Relaxed surfaces of Mo2GeS3Ag2 (Pm)

Miller indices refer to the conventional cell with roughly a = 5.7 Å, b = 3.3 Å, c = 8.0 Å, beta = 93.0°. A slab's termination, or an adsorbate's site, needn't be the most stable one. Unless it was free, the lattice is the bulk crystal's, which may come from another functional.

A (001) slab (8 Ag, 4 Ge, 8 Mo and 12 S atoms), relaxed in r2SCAN+rVV10 with the first 12 atoms held:
32
Lattice="5.5739 0 0 0 6.4318 0 0 0 28.3477" pbc="T T F"
Mo 5.54 0 11.455
Mo 2.83 1.608 11.472
Mo 5.54 3.216 11.455
Mo 2.83 4.824 11.472
S 1.847 0 12.908
S 1.847 3.216 12.908
S 4.681 1.608 13.021
S 4.681 4.824 13.021
Ag 1.974 0 15.327
Ag 1.974 3.216 15.327
Ag 4.627 1.608 15.481
Ag 4.627 4.824 15.481
Ag 5.266 0.031 7.66
Ag 5.268 3.186 7.66
Ag 2.735 1.609 7.75
Ag 2.762 4.823 7.761
Ge 1.818 0.001 9.665
Ge 1.818 3.215 9.665
S 4.649 1.608 9.956
S 4.65 4.824 9.95
Ge 2.029 0.001 17.747
Ge 2.029 3.217 17.747
S 4.775 1.609 17.99
S 4.776 4.825 17.99
Mo 0.163 0.001 19.518
Mo 2.914 1.609 19.537
Mo 0.163 3.217 19.518
Mo 2.914 4.825 19.537
S 4.793 1.609 21.05
S 4.793 4.825 21.05
S 1.979 0.001 21.058
S 1.979 3.217 21.058
